Relaxed structures from a DFT study of an O vacancy near the interface of amorphous HfO2 on amorphous In3GaZn2O8

They can include metastable forms and reference structures, such as a clean host or a free molecule. Learned potentials proposed many of the starting structures, and made any amorphous part.

A periodic cell (Ga10Hf40In30O159Zn20, charge +1, net moment 1 μB), relaxed in HSE06:
259
Lattice="11 0 0 0 11 0 0 0 26.6804" pbc="T T T"
O 4.355 5.815 0.327
In 1.722 9.308 0.287
O 5.062 0.054 0.496
Zn 7.211 7.117 0.644
O 3.481 8.309 0.695
Ga 0.832 4.1 0.756
O 10.53 5.424 0.929
In 9.648 1.843 0.95
Zn 5.056 1.884 1.135
O 0.463 7.807 1.13
O 7.09 5.265 1.338
O 7.393 9.76 1.448
O 8.901 7.379 1.56
In 9.565 9.434 1.798
O 0.612 2.622 1.921
In 4.984 9.479 1.87
O 0.671 10.25 1.91
In 1.905 0.97 1.957
O 1.964 5.108 1.956
In 3.616 6.606 2.066
Zn 7.216 0.456 2.368
Zn 5.958 4.175 2.413
In 8.91 5.283 2.371
Ga 0.722 6.479 2.425
O 9.227 0.452 2.481
O 3.572 2.189 2.464
O 6.446 2.331 2.523
O 9.182 3.226 2.782
O 3.12 10.405 2.856
Zn 3.038 3.88 3.24
O 2.109 7.38 3.296
O 4.668 5.204 3.376
O 5.746 10.679 3.53
O 10.47 6.009 3.668
In 1.525 9.288 3.681
Zn 4.172 0.798 3.851
O 10.189 9.111 3.877
Zn 7.774 2.47 3.993
In 0.023 3.334 4.017
O 0.66 1.264 4.312
O 7.875 5.593 4.27
In 9.914 0.128 4.526
In 9.142 7.407 4.636
O 1.873 4.027 4.728
O 7.109 8.077 4.655
In 5.728 6.492 4.793
O 7.965 0.66 4.924
In 6.575 9.912 5.318
O 3.444 1.27 5.517
O 9.82 3.647 5.649
O 7.072 3.076 5.715
O 3.802 6.879 5.695
O 1.792 9.287 5.738
Ga 8.119 4.617 5.888
In 1.506 1.041 6.272
In 2.58 5.222 6.265
O 4.697 9.679 6.316
O 6.346 5.475 6.433
O 10.602 0 6.527
O 9.789 7.905 6.529
Ga 3.297 8.455 6.518
Ga 4.236 0.373 6.936
Zn 5.518 3.549 6.946
In 7.614 1.374 6.96
Zn 0.239 9.127 6.959
O 7.41 10.301 7.182
O 5.558 1.531 7.409
O 3.842 4.248 7.525
O 8.827 5.256 7.484
O 0.996 5.475 7.504
In 10.573 3.92 7.694
O 2.713 0.232 7.923
O 0.841 2.199 7.924
Ga 9.132 6.997 7.952
O 9.066 2.269 8.07
O 2.787 8.075 8.243
Zn 6.361 6.005 8.251
In 10.289 0.541 8.584
O 7.528 7.518 8.755
O 0.445 9.719 8.844
O 6.319 4.035 8.855
Zn 1.459 6.693 8.995
In 7.019 9.623 9.093
O 10.398 6.987 9.291
Zn 5.419 1.29 9.439
Zn 2.116 1.89 9.371
In 2.581 9.738 9.541
In 4.287 4.433 9.592
O 5.012 10.357 9.571
O 7.29 1.209 9.719
O 9.021 10.01 9.736
In 8.019 3.316 9.764
O 10.028 4.195 9.807
O 3.971 2.416 9.89
O 5.26 6.381 9.872
O 2.642 5.638 10.264
Ga 10.482 8.769 10.263
O 10.412 1.166 10.531
O 2.296 0.409 10.746
O 1.308 8.025 10.713
Ga 9.789 5.872 10.788
In 7 7.028 11.026
O 1.643 2.936 11.194
O 8.004 5.239 11.175
In 3.767 7.153 11.162
O 6.636 9.045 11.167
In 8.51 0.545 11.258
O 9.16 7.634 11.334
O 3.561 9.121 11.544
Ga 5.153 10.101 11.539
In 10.601 2.998 11.593
O 8.502 2.671 11.779
Zn 0.746 0.357 11.864
In 3.548 1.89 11.926
O 4.041 4.051 12.098
In 2.019 4.758 12.118
O 10.786 9.664 12.093
O 5.414 0.86 12.214
O 10.864 5.204 12.178
O 5.399 6.734 12.566
In 1.308 8.302 12.792
Zn 8.046 4.184 12.915
O 8.049 10.674 13.035
In 9.114 8.775 13.093
O 10.828 1.503 13.17
O 2.592 6.581 13.172
Ga 4.968 5.075 13.274
O 2.617 0.993 13.572
O 5.2 9.845 13.677
O 6.388 4.081 13.804
O 10.692 7.469 13.868
O 1.238 3.925 13.964
Zn 5.868 8.04 13.994
O 7.725 7.719 14.099
Hf 6.358 0.408 14.208
Zn 3.374 10.353 14.335
O 9.186 4.588 14.433
Hf 10.964 5.561 14.383
Zn 9.79 0.742 14.713
Hf 1.197 2.023 14.694
O 2.225 8.758 14.662
O 4.315 5.294 15.009
O 5.213 1.925 15.101
Hf 3.133 6.988 15.349
O 8.073 0.468 15.389
O 0.495 10.96 15.406
Zn 8.288 6.71 15.579
O 10.455 2.455 15.674
O 4.887 7.973 15.684
Hf 5.825 3.899 15.775
O 1.483 5.912 15.832
O 2.472 2.381 16.238
O 5.869 10.767 16.188
O 10.004 5.946 16.268
O 3.125 10.717 16.291
O 7.483 2.814 16.402
O 6.953 5.45 16.401
Hf 9.255 3.863 16.459
Hf 1.377 9.739 16.675
Hf 4.344 1.215 16.844
O 7.641 7.943 17.07
Hf 5.813 8.94 17.203
Hf 7.784 0.927 17.316
O 2.493 7.83 17.282
O 4.671 3.406 17.351
O 10.799 8.298 17.384
O 0.139 4.128 17.62
Hf 0.642 6.423 17.648
O 9.47 10.697 17.669
Hf 2.021 3.328 17.911
O 9.259 2.097 18.234
O 5.946 1.279 18.326
O 8.629 4.662 18.251
Hf 9.042 8.821 18.342
Hf 7.075 6.034 18.36
O 5.309 7.402 18.44
O 4.494 9.906 18.534
O 7.222 10.032 18.526
O 1.298 10.677 18.479
O 3.37 1.905 18.68
O 2.186 5.195 18.721
O 0.912 2.142 19.126
Hf 10.494 0.582 19.217
Hf 5.243 3.007 19.436
Hf 10.054 3.696 19.446
O 5.979 4.829 19.357
Hf 3.613 8.159 19.378
O 10.691 5.902 19.524
O 8.349 7.205 19.505
O 1.506 7.741 19.766
O 10.021 9.502 20.003
Hf 5.901 10.71 20.028
Hf 2.508 0.689 20.079
O 6.842 2.474 20.496
Hf 1.535 5.796 20.634
O 4.529 1.061 20.723
O 9.843 1.953 20.689
O 3.628 6.584 20.66
O 8.759 4.533 20.793
O 2.727 9.73 20.75
O 5.085 9.05 20.922
O 0.647 0.205 21
O 0.505 4 21.037
Hf 9.305 6.388 21.146
O 4.312 3.706 21.157
Hf 0.712 9.1 21.189
O 7.331 10.685 21.382
O 2.314 1.937 21.71
O 0.112 7 21.901
Hf 7.463 3.526 21.978
Hf 0.33 2.15 22.058
O 8.035 7.651 22.101
Hf 4.402 5.509 22.212
O 6.418 5.261 22.392
O 2.265 5.658 22.542
Hf 4.154 2.171 22.644
Hf 3.907 9.171 22.587
Hf 8.213 9.562 22.655
O 1.966 8.585 22.832
O 10.231 9.419 22.805
O 4.211 0.065 23.115
O 6.203 2.399 23.248
O 8.924 2.647 23.222
O 8.859 5.447 23.165
O 4.786 7.391 23.294
O 4.052 4.082 23.646
O 0.61 0.693 23.725
O 0.466 3.256 23.804
Hf 7.267 6.65 23.807
Hf 1.339 6.891 23.799
O 8.636 10.947 24.239
O 7.257 8.718 24.259
Hf 9.781 4.19 24.498
Hf 7.57 1.731 24.621
O 3.215 1.859 24.557
Hf 10.524 10.269 24.687
O 3.753 9.243 24.849
O 6.149 0.257 24.91
O 10.908 5.937 24.901
O 5.788 5.845 25.029
O 2.796 6.326 25.056
Hf 4.142 0.159 25.255
Hf 1.189 1.907 25.265
O 0.597 8.525 25.258
O 8.07 3.551 25.416
Hf 4.468 7.419 25.544
Hf 3.817 4.374 25.599
O 8.339 6.506 25.605
Hf 7.311 9.996 26.066
O 10.865 0.593 26.196
O 10.601 3.146 26.2
Zn 6.694 4.546 26.25
O 9.312 9.216 26.235
O 2.154 3.538 26.281
O 5.217 3.201 26.422
Hf 10.116 7.168 26.367
O 2.39 0.34 26.509
O 7.975 1.029 26.58
O 6.008 8.375 26.568

A periodic cell (Ga10Hf40In30O159Zn20), relaxed in HSE06:
259
Lattice="11 0 0 0 11 0 0 0 26.6804" pbc="T T T"
O 5.216 3.37 0.058
In 1.661 9.315 0.263
O 4.311 5.897 0.358
O 3.404 8.341 0.605
O 5.024 10.948 0.56
Ga 0.83 4.12 0.741
O 10.476 5.413 0.894
In 9.63 1.858 0.964
Zn 5.002 1.775 1.138
O 0.385 7.823 1.113
O 7.019 5.454 1.43
Zn 6.923 7.518 1.371
O 7.432 9.675 1.446
O 8.864 7.394 1.581
In 9.608 9.426 1.791
O 0.584 2.64 1.914
O 1.951 5.126 1.924
O 0.669 10.253 1.916
In 1.869 0.985 1.998
Zn 5.762 4.117 2.017
In 4.831 9.436 2.067
In 3.753 6.743 2.154
Zn 7.186 0.426 2.283
In 8.87 5.29 2.362
Ga 0.739 6.488 2.384
O 9.211 0.435 2.471
O 3.533 2.194 2.472
O 6.426 2.298 2.467
O 9.148 3.235 2.784
O 3.078 10.448 2.955
Zn 3.032 3.938 3.203
O 4.681 5.129 3.331
O 2.095 7.403 3.267
O 10.487 5.994 3.632
O 5.747 10.743 3.562
In 1.494 9.285 3.711
Zn 4.191 0.885 3.866
Zn 7.665 2.478 3.943
O 10.214 9.126 3.898
In 0.004 3.388 3.997
O 0.649 1.294 4.301
O 7.925 5.621 4.303
In 9.903 0.161 4.509
In 9.178 7.405 4.633
O 7.144 8.085 4.631
O 1.87 4.028 4.716
In 5.77 6.448 4.701
O 7.965 0.675 4.93
In 6.586 9.91 5.305
O 3.443 1.302 5.54
O 7.078 3.083 5.71
O 9.841 3.672 5.666
O 3.827 6.865 5.665
O 1.807 9.26 5.76
Ga 8.133 4.616 5.89
In 2.595 5.222 6.237
In 1.503 1.077 6.259
O 4.707 9.679 6.32
O 6.342 5.483 6.406
O 10.617 0.008 6.517
O 9.809 7.897 6.535
Ga 3.326 8.431 6.508
Ga 4.236 0.371 6.931
In 7.621 1.376 6.941
Zn 5.521 3.555 6.917
Zn 0.249 9.133 6.954
O 7.419 10.3 7.179
O 5.564 1.528 7.404
O 3.843 4.239 7.511
O 8.816 5.251 7.505
O 1.017 5.476 7.497
In 10.585 3.93 7.693
O 2.714 0.242 7.926
O 0.843 2.204 7.929
Ga 9.135 6.995 7.951
O 9.067 2.266 8.069
Zn 6.359 6.012 8.22
O 2.822 8.064 8.246
In 10.295 0.54 8.573
O 6.324 4.035 8.842
O 7.531 7.519 8.753
O 0.456 9.717 8.843
Zn 1.476 6.691 8.982
In 7.025 9.628 9.086
O 10.406 6.982 9.287
Zn 5.425 1.289 9.424
Zn 2.131 1.876 9.361
In 2.598 9.736 9.527
In 4.295 4.428 9.568
O 5.015 10.355 9.574
O 7.292 1.204 9.726
O 9.029 10.005 9.732
In 8.024 3.313 9.751
O 10.038 4.189 9.806
O 3.98 2.414 9.89
O 5.267 6.378 9.857
O 2.652 5.625 10.257
Ga 10.492 8.765 10.254
O 10.419 1.16 10.525
O 2.309 0.399 10.746
O 1.322 8.016 10.702
Ga 9.797 5.866 10.781
In 7.006 7.024 11.007
In 3.773 7.144 11.148
O 1.648 2.924 11.192
O 8.009 5.235 11.17
O 6.644 9.042 11.164
In 8.519 0.54 11.255
O 9.165 7.628 11.327
O 3.571 9.111 11.545
Ga 5.16 10.096 11.538
In 10.608 2.99 11.59
O 8.509 2.667 11.772
Zn 0.753 0.351 11.854
In 3.556 1.883 11.924
O 4.046 4.038 12.105
In 2.029 4.745 12.111
O 10.795 9.655 12.081
O 5.42 0.853 12.22
O 10.873 5.199 12.17
O 5.406 6.723 12.558
In 1.321 8.296 12.779
Zn 8.047 4.177 12.908
O 8.064 10.671 13.037
In 9.122 8.767 13.084
O 10.83 1.487 13.164
O 2.594 6.566 13.162
Ga 4.974 5.067 13.274
O 2.623 0.985 13.569
O 5.211 9.837 13.678
O 6.393 4.072 13.806
O 10.701 7.464 13.856
O 1.235 3.906 13.955
Zn 5.874 8.029 13.987
O 7.733 7.715 14.096
Hf 6.363 0.402 14.214
Zn 3.381 10.348 14.335
O 9.199 4.571 14.42
Hf 10.974 5.554 14.371
O 2.24 8.751 14.639
Zn 9.793 0.717 14.708
Hf 1.198 2.007 14.693
O 4.319 5.286 15.007
O 5.216 1.916 15.103
Hf 3.132 6.985 15.342
O 8.077 0.453 15.394
O 0.499 10.937 15.398
Zn 8.295 6.709 15.579
O 10.453 2.429 15.671
O 4.893 7.963 15.678
Hf 5.825 3.891 15.781
O 1.488 5.894 15.816
O 2.47 2.365 16.236
O 5.868 10.761 16.189
O 10.012 5.941 16.25
O 3.127 10.709 16.29
O 7.489 2.807 16.397
Hf 9.265 3.854 16.444
O 6.954 5.447 16.39
Hf 1.382 9.731 16.689
Hf 4.347 1.206 16.852
O 7.648 7.937 17.066
O 2.474 7.821 17.247
Hf 5.816 8.93 17.2
Hf 7.792 0.921 17.322
O 4.663 3.39 17.346
O 10.797 8.289 17.386
O 0.149 4.117 17.603
Hf 0.652 6.416 17.637
O 9.478 10.695 17.676
Hf 2.031 3.321 17.91
O 9.258 2.09 18.245
O 8.645 4.662 18.223
O 5.954 1.277 18.335
Hf 9.046 8.816 18.346
Hf 7.09 6.023 18.352
O 5.317 7.395 18.439
O 4.502 9.899 18.524
O 7.225 10.027 18.516
O 1.296 10.676 18.481
O 3.373 1.894 18.685
O 2.194 5.19 18.711
O 0.914 2.144 19.128
Hf 10.498 0.579 19.231
O 5.979 4.815 19.322
Hf 10.064 3.69 19.44
Hf 3.649 8.154 19.419
Hf 5.244 3.004 19.462
O 10.702 5.896 19.507
O 8.358 7.196 19.498
O 1.534 7.742 19.761
O 10.023 9.5 20.006
Hf 5.899 10.71 20.02
Hf 2.51 0.696 20.101
O 6.834 2.479 20.525
Hf 1.543 5.797 20.633
O 4.53 1.053 20.731
O 9.851 1.955 20.703
O 8.737 4.518 20.745
O 3.64 6.567 20.682
O 2.736 9.738 20.753
O 5.085 9.038 20.902
O 0.652 0.203 21.006
O 0.502 4.007 21.03
Hf 9.311 6.363 21.143
O 4.315 3.704 21.182
Hf 0.726 9.094 21.19
O 7.338 10.673 21.354
O 2.319 1.94 21.731
O 0.116 6.998 21.884
Hf 7.482 3.535 22.008
Hf 0.336 2.166 22.081
O 8.051 7.638 22.083
Hf 4.378 5.496 22.274
O 6.401 5.251 22.379
O 2.247 5.633 22.539
Hf 3.918 9.165 22.598
Hf 8.241 9.557 22.623
Hf 4.168 2.161 22.682
O 1.982 8.563 22.814
O 10.252 9.429 22.789
O 4.232 0.058 23.125
O 8.83 5.395 23.095
O 6.21 2.395 23.277
O 8.91 2.65 23.269
O 4.839 7.402 23.269
O 0.615 0.707 23.73
O 4.054 4.05 23.694
O 0.437 3.273 23.813
Hf 7.219 6.652 23.776
Hf 1.345 6.882 23.817
O 7.287 8.718 24.211
O 8.625 10.947 24.221
Hf 9.738 4.223 24.53
O 3.237 1.827 24.588
Hf 7.569 1.73 24.667
Hf 10.515 10.276 24.68
O 3.736 9.231 24.803
O 10.912 5.941 24.898
O 6.129 0.27 24.975
O 5.724 5.811 24.999
O 2.822 6.306 25.012
O 0.579 8.53 25.226
Hf 4.125 0.117 25.289
Hf 1.19 1.921 25.278
O 8.035 3.546 25.478
O 8.366 6.333 25.488
Hf 4.461 7.452 25.596
Hf 3.869 4.423 25.664
Hf 7.303 9.931 26.047
O 10.86 0.583 26.195
O 10.594 3.136 26.199
O 9.297 9.183 26.197
O 2.16 3.566 26.259
Zn 6.913 4.893 26.263
Hf 10.022 7.144 26.36
O 2.379 0.358 26.531
O 6.088 8.305 26.453
O 7.975 0.989 26.611

A periodic cell (Ga10Hf40In30O159Zn20), relaxed in HSE06:
259
Lattice="11 0 0 0 11 0 0 0 26.6804" pbc="T T T"
In 1.66 9.327 0.288
O 4.306 5.84 0.377
O 5.068 10.964 0.543
O 3.377 8.305 0.567
Ga 0.832 4.099 0.75
Zn 7.147 7.114 0.701
O 10.502 5.409 0.874
In 9.662 1.824 0.96
Zn 5.056 1.819 1.131
O 0.377 7.839 1.15
O 7.077 5.245 1.341
O 7.408 9.726 1.456
O 8.862 7.357 1.558
In 9.573 9.403 1.804
O 0.6 2.608 1.905
O 1.945 5.101 1.931
O 0.673 10.271 1.932
In 1.923 0.981 1.977
In 5.002 9.39 2.022
In 3.821 6.798 2.169
Zn 7.214 0.436 2.344
Zn 5.913 4.14 2.372
In 8.913 5.28 2.354
Ga 0.77 6.484 2.395
O 9.224 0.433 2.483
O 3.581 2.212 2.46
O 6.461 2.31 2.497
O 9.187 3.227 2.79
O 3.119 10.441 2.909
Zn 3.035 3.946 3.189
O 2.118 7.391 3.277
O 4.68 5.146 3.413
O 10.498 5.999 3.632
O 5.775 10.738 3.583
In 1.541 9.29 3.689
Zn 4.195 0.852 3.853
O 10.212 9.113 3.888
Zn 7.763 2.461 3.976
In 0.026 3.375 4.006
O 0.658 1.3 4.321
O 7.906 5.617 4.265
In 9.934 0.138 4.515
In 9.182 7.4 4.632
O 1.883 4.026 4.718
In 5.748 6.525 4.741
O 7.166 8.094 4.712
O 8.002 0.682 4.947
In 6.6 9.928 5.334
O 3.453 1.292 5.529
O 7.079 3.092 5.704
O 9.831 3.681 5.655
O 3.817 6.886 5.701
O 1.813 9.286 5.751
Ga 8.123 4.637 5.875
In 2.593 5.23 6.236
In 1.514 1.077 6.266
O 4.718 9.685 6.344
O 6.346 5.498 6.403
O 10.625 0.008 6.53
O 9.824 7.9 6.533
Ga 3.319 8.457 6.524
Ga 4.244 0.385 6.933
Zn 5.521 3.57 6.91
In 7.625 1.399 6.952
Zn 0.259 9.138 6.957
O 7.431 10.326 7.2
O 5.567 1.546 7.408
O 3.844 4.248 7.509
O 8.817 5.266 7.491
O 1.016 5.481 7.498
In 10.579 3.938 7.686
O 2.722 0.255 7.932
O 0.845 2.215 7.929
Ga 9.139 7.007 7.948
O 9.074 2.281 8.076
Zn 6.368 6.02 8.221
O 2.808 8.082 8.257
In 10.297 0.549 8.576
O 6.326 4.049 8.84
O 7.535 7.53 8.755
O 0.456 9.726 8.852
Zn 1.47 6.699 8.984
In 7.026 9.636 9.095
O 10.404 6.993 9.29
Zn 5.426 1.304 9.428
Zn 2.129 1.894 9.365
In 2.594 9.752 9.536
In 4.294 4.441 9.564
O 5.019 10.37 9.58
O 7.293 1.225 9.732
O 9.028 10.017 9.742
In 8.023 3.328 9.757
O 10.035 4.204 9.806
O 3.979 2.428 9.893
O 5.264 6.391 9.855
O 2.65 5.635 10.259
Ga 10.49 8.774 10.261
O 10.42 1.171 10.528
O 2.306 0.416 10.75
O 1.315 8.02 10.715
Ga 9.795 5.877 10.784
In 7.002 7.031 11.009
In 3.769 7.158 11.146
O 1.646 2.938 11.194
O 8.007 5.245 11.174
O 6.64 9.048 11.17
In 8.519 0.555 11.259
O 9.162 7.637 11.332
O 3.568 9.124 11.544
Ga 5.158 10.107 11.541
In 10.607 3.002 11.589
O 8.51 2.68 11.777
Zn 0.751 0.36 11.86
In 3.554 1.896 11.928
O 4.04 4.048 12.111
In 2.024 4.76 12.115
O 10.791 9.666 12.091
O 5.418 0.864 12.224
O 10.868 5.21 12.176
O 5.399 6.733 12.558
In 1.31 8.301 12.79
Zn 8.044 4.187 12.913
O 8.056 10.679 13.036
In 9.114 8.777 13.088
O 10.825 1.499 13.166
O 2.591 6.577 13.171
Ga 4.968 5.078 13.276
O 2.617 0.994 13.57
O 5.203 9.845 13.678
O 6.388 4.084 13.806
O 10.691 7.47 13.867
O 1.232 3.918 13.958
Zn 5.867 8.037 13.988
O 7.726 7.724 14.101
Hf 6.358 0.409 14.213
Zn 3.374 10.355 14.335
O 9.189 4.582 14.429
Hf 10.964 5.559 14.379
Zn 9.789 0.732 14.711
Hf 1.194 2.019 14.693
O 2.23 8.758 14.651
O 4.314 5.294 15.011
O 5.211 1.923 15.102
Hf 3.126 6.988 15.348
O 8.072 0.462 15.392
O 0.493 10.949 15.401
Zn 8.287 6.711 15.58
O 10.45 2.445 15.671
O 4.885 7.971 15.678
Hf 5.821 3.897 15.78
O 1.479 5.902 15.825
O 2.466 2.376 16.236
O 5.865 10.766 16.189
O 10.002 5.944 16.263
O 3.123 10.716 16.29
O 7.481 2.811 16.398
O 6.951 5.449 16.397
Hf 9.255 3.859 16.456
Hf 1.377 9.733 16.681
Hf 4.343 1.213 16.851
O 7.637 7.939 17.069
Hf 5.806 8.935 17.202
Hf 7.782 0.924 17.32
O 4.664 3.397 17.348
O 2.475 7.826 17.26
O 10.791 8.294 17.384
O 0.137 4.122 17.614
Hf 0.64 6.42 17.647
O 9.465 10.694 17.671
Hf 2.02 3.323 17.912
O 9.255 2.095 18.232
O 8.627 4.66 18.242
O 5.946 1.278 18.333
Hf 9.038 8.817 18.346
Hf 7.076 6.031 18.358
O 5.307 7.398 18.438
O 4.49 9.9 18.527
O 7.217 10.027 18.52
O 1.294 10.673 18.476
O 3.367 1.898 18.68
O 2.184 5.192 18.713
O 0.909 2.137 19.121
Hf 10.493 0.579 19.219
O 5.968 4.826 19.335
Hf 10.051 3.693 19.447
Hf 3.629 8.153 19.411
Hf 5.239 3.007 19.455
O 10.687 5.898 19.516
O 8.346 7.201 19.507
O 1.514 7.739 19.762
O 10.018 9.499 20
Hf 5.891 10.703 20.025
Hf 2.506 0.689 20.088
O 6.838 2.493 20.512
Hf 1.528 5.791 20.632
O 4.526 1.055 20.721
O 9.843 1.947 20.685
O 3.626 6.569 20.675
O 8.747 4.527 20.781
O 2.726 9.732 20.753
O 5.077 9.034 20.907
O 0.643 0.198 20.998
O 0.498 3.995 21.028
O 4.304 3.701 21.172
Hf 9.29 6.378 21.16
Hf 0.712 9.093 21.191
O 7.325 10.675 21.365
O 2.31 1.928 21.717
O 0.102 6.993 21.89
Hf 7.462 3.54 22.006
Hf 0.323 2.142 22.069
O 8.019 7.636 22.1
Hf 4.373 5.495 22.258
O 6.39 5.253 22.396
O 2.237 5.64 22.536
Hf 3.912 9.162 22.601
Hf 8.212 9.552 22.641
Hf 4.155 2.156 22.668
O 1.966 8.569 22.823
O 10.23 9.408 22.792
O 4.241 0.054 23.112
O 8.929 2.638 23.223
O 8.812 5.42 23.16
O 6.205 2.393 23.258
O 4.81 7.384 23.284
O 0.588 0.689 23.72
O 4.032 4.054 23.677
O 0.466 3.253 23.799
Hf 7.207 6.658 23.821
Hf 1.321 6.883 23.803
O 7.255 8.731 24.234
O 8.629 10.947 24.215
O 3.203 1.806 24.548
Hf 9.775 4.177 24.499
Hf 7.572 1.716 24.633
Hf 10.502 10.256 24.684
O 3.749 9.241 24.8
O 6.138 0.27 24.946
O 10.877 5.934 24.879
O 5.735 5.813 25.043
O 2.786 6.299 25.017
O 0.567 8.508 25.242
Hf 4.138 0.129 25.283
Hf 1.195 1.889 25.269
O 8.062 3.54 25.415
Hf 3.823 4.402 25.645
O 8.299 6.501 25.594
Hf 4.411 7.435 25.595
Hf 7.286 9.974 26.085
O 10.877 0.554 26.197
O 10.596 3.114 26.187
Zn 6.694 4.542 26.247
O 9.29 9.207 26.224
O 2.148 3.53 26.263
Hf 10.071 7.152 26.359
O 2.396 0.359 26.525
O 5.202 3.2 26.47
O 6.019 8.346 26.496
O 7.986 1.016 26.587
